Relaxed structures from a DFT study of Ir(C2H4)(acac) adsorbed on Ir(211)

They can include metastable forms and reference structures, such as a clean host or a free molecule. Learned potentials proposed many of the starting structures, and made any amorphous part.

A slab (C7H11Ir121O2), relaxed in rev-vdW-DF2 with the first 60 atoms held:
141
Lattice="13.643 0 0 -2.7286 13.3674 0 0 0 25" pbc="T T F"
Ir 6.822 0 6
Ir -0.273 1.337 6
Ir 6.276 2.674 6
Ir -0.819 4.01 6
Ir 5.73 5.347 6
Ir -1.364 6.684 6
Ir 5.184 8.02 6
Ir -1.91 9.357 6
Ir 4.639 10.694 6
Ir -2.456 12.031 6
Ir 2.183 0.446 6.788
Ir 8.732 1.782 6.788
Ir 1.637 3.119 6.788
Ir 8.186 4.456 6.788
Ir 1.091 5.792 6.788
Ir 7.64 7.129 6.788
Ir 0.546 8.466 6.788
Ir 7.094 9.803 6.788
Ir 0 11.139 6.788
Ir 6.549 12.476 6.788
Ir 11.187 0.891 7.575
Ir 4.093 2.228 7.575
Ir 10.642 3.565 7.575
Ir 3.547 4.901 7.575
Ir 10.096 6.238 7.575
Ir 3.002 7.575 7.575
Ir 9.55 8.912 7.575
Ir 2.456 10.248 7.575
Ir 9.004 11.585 7.575
Ir 1.91 12.922 7.575
Ir 0 0 8.363
Ir 6.549 1.337 8.363
Ir -0.546 2.674 8.363
Ir 6.003 4.01 8.363
Ir -1.091 5.347 8.363
Ir 5.457 6.684 8.363
Ir -1.637 8.02 8.363
Ir 4.912 9.357 8.363
Ir -2.183 10.694 8.363
Ir 4.366 12.031 8.363
Ir 9.004 0.446 9.151
Ir 1.91 1.782 9.151
Ir 8.459 3.119 9.151
Ir 1.364 4.456 9.151
Ir 7.913 5.792 9.151
Ir 0.819 7.129 9.151
Ir 7.367 8.466 9.151
Ir 0.273 9.803 9.151
Ir 6.822 11.139 9.151
Ir -0.273 12.476 9.151
Ir 4.366 0.891 9.938
Ir 10.914 2.228 9.938
Ir 3.82 3.565 9.938
Ir 10.369 4.901 9.938
Ir 3.274 6.238 9.938
Ir 9.823 7.575 9.938
Ir 2.729 8.912 9.938
Ir 9.277 10.248 9.938
Ir 2.183 11.585 9.938
Ir 8.732 12.922 9.938
Ir 13.342 1.335 10.728
Ir 6.247 2.664 10.722
Ir 12.794 4.009 10.715
Ir 5.711 5.343 10.72
Ir 12.25 6.687 10.705
Ir 5.158 8.014 10.725
Ir 11.705 9.361 10.712
Ir 4.613 10.687 10.72
Ir 11.161 12.027 10.715
Ir 4.067 13.364 10.722
Ir 0.514 8.465 11.446
Ir -0.035 11.135 11.449
Ir 2.152 0.441 11.456
Ir 8.704 1.774 11.459
Ir 1.599 3.112 11.461
Ir 8.153 4.441 11.469
Ir 1.06 5.789 11.458
Ir 7.609 7.114 11.464
Ir 7.056 9.791 11.457
Ir 6.512 12.469 11.461
Ir 10.636 3.559 12.246
Ir 11.183 0.898 12.28
Ir 4.101 2.253 12.295
Ir 3.545 4.906 12.297
Ir 10.105 6.223 12.272
Ir 3.017 7.55 12.294
Ir 9.556 8.907 12.261
Ir 2.465 10.239 12.258
Ir 9.005 11.59 12.27
Ir 1.914 12.935 12.258
Ir 0.001 0.012 13.133
Ir 13.09 2.655 13.142
Ir 6.014 4.006 13.138
Ir -1.076 5.396 13.127
Ir 5.454 6.673 13.129
Ir 11.994 8.031 13.121
Ir 4.912 9.341 13.146
Ir 11.448 10.701 13.139
Ir 4.348 12.015 13.136
Ir 6.559 1.341 13.153
Ir 8.975 0.426 13.779
Ir 1.918 1.761 13.788
Ir 8.469 3.106 13.792
Ir 1.311 4.436 13.779
Ir 7.923 5.778 13.794
Ir 0.78 7.181 13.761
Ir 7.353 8.447 13.784
Ir 0.235 9.815 13.775
Ir 6.788 11.124 13.78
Ir -0.301 12.463 13.777
Ir 4.276 0.831 14.504
Ir 10.366 4.882 14.54
Ir 9.729 7.554 14.507
Ir 2.615 8.937 14.498
Ir 9.168 10.214 14.501
Ir 2.078 11.566 14.498
Ir 8.626 12.86 14.5
Ir 10.848 2.192 14.608
Ir 3.721 3.54 14.567
Ir 3.154 6.253 14.604
Ir 12.732 3.925 15.358
H 5.942 5.418 16.45
O 3.725 3.971 16.51
H -0.678 6.788 16.546
O 0.777 4.62 16.623
C 3.799 5.317 16.578
C 11.045 1.978 16.72
C 2.621 6.155 16.736
C 1.209 5.794 16.807
H 11.388 0.951 16.926
H 5.184 6.936 17.012
H 0.65 7.891 17.042
H 10.021 2.118 17.094
C 12.024 3.024 17.113
C 5.13 5.84 17.059
C 0.232 6.883 17.159
H 2.833 7.137 17.169
H 12.96 2.638 17.55
H 11.612 3.837 17.732
H 5.278 5.512 18.102
H -0.064 6.739 18.213

A slab (C7H11Ir121O2), relaxed in rev-vdW-DF2 with the first 60 atoms held:
141
Lattice="13.643 0 0 -2.7286 13.3674 0 0 0 25" pbc="T T F"
Ir 6.822 0 6
Ir -0.273 1.337 6
Ir 6.276 2.674 6
Ir -0.819 4.01 6
Ir 5.73 5.347 6
Ir -1.364 6.684 6
Ir 5.184 8.02 6
Ir -1.91 9.357 6
Ir 4.639 10.694 6
Ir -2.456 12.031 6
Ir 2.183 0.446 6.788
Ir 8.732 1.782 6.788
Ir 1.637 3.119 6.788
Ir 8.186 4.456 6.788
Ir 1.091 5.792 6.788
Ir 7.64 7.129 6.788
Ir 0.546 8.466 6.788
Ir 7.094 9.803 6.788
Ir 0 11.139 6.788
Ir 6.549 12.476 6.788
Ir 11.187 0.891 7.575
Ir 4.093 2.228 7.575
Ir 10.642 3.565 7.575
Ir 3.547 4.901 7.575
Ir 10.096 6.238 7.575
Ir 3.002 7.575 7.575
Ir 9.55 8.912 7.575
Ir 2.456 10.248 7.575
Ir 9.004 11.585 7.575
Ir 1.91 12.922 7.575
Ir 0 0 8.363
Ir 6.549 1.337 8.363
Ir -0.546 2.674 8.363
Ir 6.003 4.01 8.363
Ir -1.091 5.347 8.363
Ir 5.457 6.684 8.363
Ir -1.637 8.02 8.363
Ir 4.912 9.357 8.363
Ir -2.183 10.694 8.363
Ir 4.366 12.031 8.363
Ir 9.004 0.446 9.151
Ir 1.91 1.782 9.151
Ir 8.459 3.119 9.151
Ir 1.364 4.456 9.151
Ir 7.913 5.792 9.151
Ir 0.819 7.129 9.151
Ir 7.367 8.466 9.151
Ir 0.273 9.803 9.151
Ir 6.822 11.139 9.151
Ir -0.273 12.476 9.151
Ir 4.366 0.891 9.938
Ir 10.914 2.228 9.938
Ir 3.82 3.565 9.938
Ir 10.369 4.901 9.938
Ir 3.274 6.238 9.938
Ir 9.823 7.575 9.938
Ir 2.729 8.912 9.938
Ir 9.277 10.248 9.938
Ir 2.183 11.585 9.938
Ir 8.732 12.922 9.938
Ir 13.34 1.325 10.722
Ir 6.262 2.672 10.714
Ir 12.796 4.018 10.695
Ir 5.706 5.341 10.721
Ir 12.249 6.682 10.719
Ir 5.164 8.019 10.718
Ir 11.704 9.353 10.717
Ir 4.614 10.691 10.723
Ir 11.158 12.024 10.717
Ir 4.067 13.366 10.72
Ir 2.139 0.441 11.474
Ir 8.702 1.777 11.457
Ir 1.59 3.104 11.471
Ir 8.157 4.454 11.452
Ir 1.059 5.786 11.456
Ir 7.608 7.122 11.458
Ir 0.508 8.459 11.454
Ir 7.061 9.801 11.458
Ir -0.038 11.132 11.457
Ir 6.52 12.475 11.45
Ir 11.167 0.91 12.276
Ir 4.091 2.227 12.255
Ir 10.638 3.57 12.29
Ir 3.552 4.9 12.257
Ir 10.104 6.21 12.299
Ir 3.013 7.577 12.258
Ir 9.559 8.897 12.264
Ir 2.46 10.249 12.257
Ir 9.004 11.601 12.268
Ir 1.917 12.926 12.261
Ir 6.542 1.336 13.15
Ir 13.082 2.7 13.122
Ir -1.08 5.341 13.1
Ir 5.454 6.683 13.14
Ir -1.637 8.021 13.14
Ir 4.895 9.348 13.135
Ir -2.184 10.695 13.129
Ir 5.979 4.013 13.152
Ir 4.371 12.034 13.153
Ir -2.704 13.347 13.198
Ir 8.977 0.429 13.773
Ir 8.391 3.123 13.753
Ir 1.363 4.47 13.788
Ir 7.885 5.785 13.783
Ir 0.802 7.132 13.78
Ir 7.338 8.47 13.781
Ir 0.258 9.793 13.786
Ir 6.803 11.136 13.78
Ir -0.263 12.452 13.791
Ir 1.878 1.79 13.858
Ir 4.267 0.871 14.502
Ir 3.72 3.55 14.506
Ir 3.178 6.228 14.503
Ir 9.704 7.572 14.504
Ir 2.632 8.891 14.503
Ir 9.172 10.215 14.5
Ir 2.097 11.559 14.504
Ir 8.678 12.888 14.529
Ir 10.812 2.192 14.57
Ir 10.327 4.894 14.598
Ir 13.216 1.318 15.315
O 10.28 2.57 16.487
O -0.518 3.231 16.564
C 10.095 3.885 16.637
C 11.229 4.791 16.562
H -0.247 6.399 16.579
C 12.643 4.379 16.692
H -1.532 13.093 16.81
H 7.969 3.791 16.936
H 11.059 5.775 17.013
C 0.523 0.546 17.074
H 0.971 5.16 17.052
H 9.663 12.65 17.083
C 12.772 0.303 17.198
C -0.074 5.475 17.155
C 8.85 4.263 17.395
H 8.703 5.35 17.424
H 0.987 1.378 17.611
H 12.137 0.971 17.784
H -0.286 5.7 18.214
H 8.941 3.88 18.427

A slab (C7H11Ir121O2), relaxed in rev-vdW-DF2 with the first 60 atoms held:
141
Lattice="13.643 0 0 -2.7286 13.3674 0 0 0 25" pbc="T T F"
Ir 6.822 0 6
Ir -0.273 1.337 6
Ir 6.276 2.674 6
Ir -0.819 4.01 6
Ir 5.73 5.347 6
Ir -1.364 6.684 6
Ir 5.184 8.02 6
Ir -1.91 9.357 6
Ir 4.639 10.694 6
Ir -2.456 12.031 6
Ir 2.183 0.446 6.788
Ir 8.732 1.782 6.788
Ir 1.637 3.119 6.788
Ir 8.186 4.456 6.788
Ir 1.091 5.792 6.788
Ir 7.64 7.129 6.788
Ir 0.546 8.466 6.788
Ir 7.094 9.803 6.788
Ir 0 11.139 6.788
Ir 6.549 12.476 6.788
Ir 11.187 0.891 7.575
Ir 4.093 2.228 7.575
Ir 10.642 3.565 7.575
Ir 3.547 4.901 7.575
Ir 10.096 6.238 7.575
Ir 3.002 7.575 7.575
Ir 9.55 8.912 7.575
Ir 2.456 10.248 7.575
Ir 9.004 11.585 7.575
Ir 1.91 12.922 7.575
Ir 0 0 8.363
Ir 6.549 1.337 8.363
Ir -0.546 2.674 8.363
Ir 6.003 4.01 8.363
Ir -1.091 5.347 8.363
Ir 5.457 6.684 8.363
Ir -1.637 8.02 8.363
Ir 4.912 9.357 8.363
Ir -2.183 10.694 8.363
Ir 4.366 12.031 8.363
Ir 9.004 0.446 9.151
Ir 1.91 1.782 9.151
Ir 8.459 3.119 9.151
Ir 1.364 4.456 9.151
Ir 7.913 5.792 9.151
Ir 0.819 7.129 9.151
Ir 7.367 8.466 9.151
Ir 0.273 9.803 9.151
Ir 6.822 11.139 9.151
Ir -0.273 12.476 9.151
Ir 4.366 0.891 9.938
Ir 10.914 2.228 9.938
Ir 3.82 3.565 9.938
Ir 10.369 4.901 9.938
Ir 3.274 6.238 9.938
Ir 9.823 7.575 9.938
Ir 2.729 8.912 9.938
Ir 9.277 10.248 9.938
Ir 2.183 11.585 9.938
Ir 8.732 12.922 9.938
Ir 13.344 1.338 10.716
Ir 6.251 2.669 10.718
Ir 12.798 4.005 10.714
Ir 5.701 5.339 10.723
Ir 12.249 6.681 10.731
Ir 5.157 8.018 10.724
Ir 11.703 9.352 10.716
Ir 4.62 10.69 10.723
Ir 11.157 12.035 10.711
Ir 4.067 13.36 10.72
Ir 1.06 5.785 11.449
Ir 2.147 0.445 11.452
Ir 8.694 1.771 11.457
Ir 1.608 3.117 11.454
Ir 8.151 4.452 11.463
Ir 7.606 7.122 11.466
Ir 0.512 8.464 11.46
Ir 7.069 9.791 11.461
Ir -0.04 11.133 11.453
Ir 6.512 12.462 11.46
Ir 9.543 8.904 12.247
Ir 11.195 0.887 12.261
Ir 4.098 2.24 12.257
Ir 10.642 3.568 12.267
Ir 3.554 4.932 12.298
Ir 10.091 6.245 12.28
Ir 3.007 7.582 12.277
Ir 2.463 10.234 12.296
Ir 9.007 11.569 12.273
Ir 1.919 12.908 12.262
Ir 13.635 0.009 13.129
Ir 6.544 1.33 13.143
Ir -0.545 2.681 13.139
Ir 5.993 4.001 13.136
Ir 12.544 5.343 13.136
Ir 5.464 6.684 13.139
Ir -1.632 8.001 13.142
Ir 4.924 9.354 13.15
Ir -2.188 10.727 13.135
Ir 4.356 12.022 13.133
Ir 0.789 7.08 13.75
Ir 8.988 0.431 13.782
Ir 1.88 1.779 13.777
Ir 8.426 3.107 13.78
Ir 1.362 4.456 13.786
Ir 7.896 5.785 13.784
Ir 7.373 8.463 13.791
Ir 0.198 9.839 13.777
Ir 6.808 11.129 13.788
Ir -0.301 12.504 13.781
Ir 4.262 0.884 14.499
Ir 10.806 2.197 14.499
Ir 3.727 3.512 14.505
Ir 10.267 4.841 14.5
Ir 9.266 10.238 14.535
Ir 2.067 11.61 14.503
Ir 8.63 12.899 14.505
Ir 3.195 6.218 14.583
Ir 9.76 7.553 14.611
Ir 2.563 8.893 14.577
Ir 11.654 9.291 15.377
H 1.041 7.595 16.43
O 3.406 6.845 16.466
C 1.678 8.485 16.524
C 3.11 8.18 16.563
C 9.716 7.502 16.734
H 5.159 8.695 16.798
O -0.355 9.635 16.857
H 2.132 11.408 16.867
H 9.996 6.485 17.045
H 8.673 7.713 17.009
C 0.907 9.637 16.977
C 10.707 8.54 17.116
H 4.059 10.047 17.154
C 4.195 8.964 17.251
H 10.281 9.435 17.6
C 1.521 10.847 17.619
H 11.563 8.157 17.69
H 0.729 11.516 17.972
H 4.228 8.691 18.32
H 2.202 10.577 18.437

A slab (C7H11Ir121O2), relaxed in rev-vdW-DF2 with the first 60 atoms held:
141
Lattice="13.643 0 0 -2.7286 13.3674 0 0 0 25" pbc="T T F"
Ir 6.822 0 6
Ir -0.273 1.337 6
Ir 6.276 2.674 6
Ir -0.819 4.01 6
Ir 5.73 5.347 6
Ir -1.364 6.684 6
Ir 5.184 8.02 6
Ir -1.91 9.357 6
Ir 4.639 10.694 6
Ir -2.456 12.031 6
Ir 2.183 0.446 6.788
Ir 8.732 1.782 6.788
Ir 1.637 3.119 6.788
Ir 8.186 4.456 6.788
Ir 1.091 5.792 6.788
Ir 7.64 7.129 6.788
Ir 0.546 8.466 6.788
Ir 7.094 9.803 6.788
Ir 0 11.139 6.788
Ir 6.549 12.476 6.788
Ir 11.187 0.891 7.575
Ir 4.093 2.228 7.575
Ir 10.642 3.565 7.575
Ir 3.547 4.901 7.575
Ir 10.096 6.238 7.575
Ir 3.002 7.575 7.575
Ir 9.55 8.912 7.575
Ir 2.456 10.248 7.575
Ir 9.004 11.585 7.575
Ir 1.91 12.922 7.575
Ir 0 0 8.363
Ir 6.549 1.337 8.363
Ir -0.546 2.674 8.363
Ir 6.003 4.01 8.363
Ir -1.091 5.347 8.363
Ir 5.457 6.684 8.363
Ir -1.637 8.02 8.363
Ir 4.912 9.357 8.363
Ir -2.183 10.694 8.363
Ir 4.366 12.031 8.363
Ir 9.004 0.446 9.151
Ir 1.91 1.782 9.151
Ir 8.459 3.119 9.151
Ir 1.364 4.456 9.151
Ir 7.913 5.792 9.151
Ir 0.819 7.129 9.151
Ir 7.367 8.466 9.151
Ir 0.273 9.803 9.151
Ir 6.822 11.139 9.151
Ir -0.273 12.476 9.151
Ir 4.366 0.891 9.938
Ir 10.914 2.228 9.938
Ir 3.82 3.565 9.938
Ir 10.369 4.901 9.938
Ir 3.274 6.238 9.938
Ir 9.823 7.575 9.938
Ir 2.729 8.912 9.938
Ir 9.277 10.248 9.938
Ir 2.183 11.585 9.938
Ir 8.732 12.922 9.938
Ir 13.336 1.334 10.72
Ir 6.25 2.67 10.715
Ir 12.8 4.009 10.721
Ir 5.704 5.338 10.714
Ir 12.255 6.682 10.723
Ir 5.161 8.009 10.703
Ir 11.707 9.35 10.723
Ir 4.614 10.684 10.722
Ir 11.166 12.022 10.719
Ir 4.067 13.362 10.72
Ir 8.151 4.446 11.449
Ir 7.607 7.119 11.446
Ir 2.137 0.434 11.464
Ir 8.701 1.776 11.455
Ir 1.597 3.112 11.46
Ir 1.057 5.793 11.461
Ir 0.514 8.462 11.458
Ir 7.056 9.794 11.466
Ir -0.031 11.132 11.46
Ir 6.515 12.465 11.459
Ir 2.449 10.239 12.237
Ir 11.201 0.871 12.294
Ir 4.094 2.235 12.261
Ir 10.651 3.557 12.258
Ir 3.552 4.902 12.262
Ir 10.099 6.252 12.257
Ir 3.012 7.589 12.275
Ir 9.554 8.935 12.29
Ir 9 11.575 12.294
Ir 1.906 12.919 12.266
Ir 13.615 0.004 13.119
Ir 6.546 1.338 13.131
Ir 13.094 2.675 13.144
Ir 5.994 4.005 13.142
Ir 12.541 5.345 13.137
Ir 5.447 6.68 13.127
Ir -2.172 10.704 13.134
Ir 4.359 12.068 13.122
Ir -1.628 8.031 13.15
Ir 4.931 9.336 13.221
Ir 9 0.469 13.787
Ir 1.887 1.771 13.786
Ir 8.426 3.124 13.777
Ir 1.34 4.461 13.783
Ir 7.885 5.77 13.775
Ir 0.807 7.139 13.791
Ir 7.351 8.407 13.761
Ir 0.27 9.803 13.786
Ir 6.772 11.151 13.789
Ir -0.298 12.482 13.784
Ir 4.257 0.878 14.502
Ir 10.805 2.248 14.507
Ir 3.707 3.543 14.502
Ir 10.266 4.879 14.497
Ir 3.173 6.212 14.505
Ir 9.734 7.507 14.494
Ir 2.685 8.913 14.546
Ir 2.121 11.562 14.506
Ir 9.202 10.183 14.591
Ir 8.633 12.906 14.572
Ir 4.468 10.776 15.415
H -2.211 12.086 16.427
O 6.444 10.68 16.521
O 8.815 12.479 16.51
H 3.642 13.215 16.481
H 5.903 8.143 16.608
C 9.442 11.283 16.562
C 8.726 10.026 16.721
C 7.29 9.775 16.765
C 4.298 12.418 16.84
H 7.581 7.629 17.004
H 11.378 10.385 16.974
C 10.874 11.358 17.034
H 5.32 12.722 17.082
C 6.819 8.403 17.16
H 9.326 9.222 17.159
C 3.754 11.234 17.399
H 2.672 11.118 17.491
H 4.344 10.644 18.105
H 10.88 11.71 18.08
H 6.567 8.434 18.235
